Relaxed structures from a DFT study of a free-standing 1.79 nm thick (100) film of NiSi (Pnma); 28 atomic layers, both faces Si-terminated and cut 0.87 Å above the next Ni layer

They can include metastable forms, forms that only their symmetry keeps from distorting, and reference structures, such as a clean host or a free molecule. Many lattices were held, and may come from another functional.

A film (14 Ni and 14 Si atoms), relaxed in PBEsol:
28
Lattice="3.3378 0 0 0 5.5713 0 0 0 32.2" pbc="T T F"
Si 2.503 5.07 7.629
Ni 2.503 1.694 8.423
Ni 0.834 3.792 8.509
Si 0.834 0.506 9.286
Si 2.503 3.254 10.052
Ni 2.503 1.05 10.962
Ni 0.834 4.557 11.031
Si 0.834 2.338 11.89
Si 2.503 5.103 12.626
Ni 2.503 1.752 13.503
Ni 0.834 3.836 13.605
Si 0.834 0.475 14.454
Si 2.503 3.26 15.187
Ni 2.503 1.044 16.053
Ni 0.834 4.528 16.147
Si 0.834 2.311 17.013
Si 2.503 5.097 17.746
Ni 2.503 1.736 18.595
Ni 0.834 3.819 18.697
Si 0.834 0.468 19.574
Si 2.503 3.233 20.31
Ni 2.503 1.014 21.169
Ni 0.834 4.522 21.238
Si 0.834 2.317 22.148
Si 2.503 5.065 22.914
Ni 2.503 1.779 23.691
Ni 0.834 3.877 23.777
Si 0.834 0.502 24.571

A film (14 Ni and 14 Si atoms), relaxed in r2SCAN:
28
Lattice="3.3378 0 0 0 5.5713 0 0 0 32.2" pbc="T T F"
Si 2.503 5.088 7.603
Ni 2.503 1.685 8.414
Ni 0.834 3.813 8.485
Si 0.834 0.494 9.256
Si 2.503 3.242 10.039
Ni 2.503 1.053 10.957
Ni 0.834 4.548 11.011
Si 0.834 2.343 11.873
Si 2.503 5.108 12.617
Ni 2.503 1.74 13.504
Ni 0.834 3.834 13.592
Si 0.834 0.459 14.443
Si 2.503 3.248 15.186
Ni 2.503 1.05 16.06
Ni 0.834 4.521 16.14
Si 0.834 2.324 17.014
Si 2.503 5.112 17.757
Ni 2.503 1.737 18.608
Ni 0.834 3.831 18.696
Si 0.834 0.463 19.583
Si 2.503 3.228 20.327
Ni 2.503 1.023 21.189
Ni 0.834 4.519 21.243
Si 0.834 2.33 22.161
Si 2.503 5.078 22.944
Ni 2.503 1.759 23.715
Ni 0.834 3.886 23.786
Si 0.834 0.483 24.597
